Relaxed structures: Hf2CS2

In Hf2CS2, every Hf atom was replaced by Ti or Zr. Each began in the structure of Hf2CS2, and the atoms and the lattice relaxed within its symmetry.

Ti2CS2 (I4/mmm), held on the lattice of Hf2CS2, relaxed in PBE+D3(BJ) (VASP):
{"group": "I4/mmm", "cell": {"a": 4.33, "c": 10.506}, "sites": [["C", "2b", 0, 0, 0.5], ["S", "4e", 0, 0, 0.1403], ["Ti", "4c", 0, 0.5, 0]]}
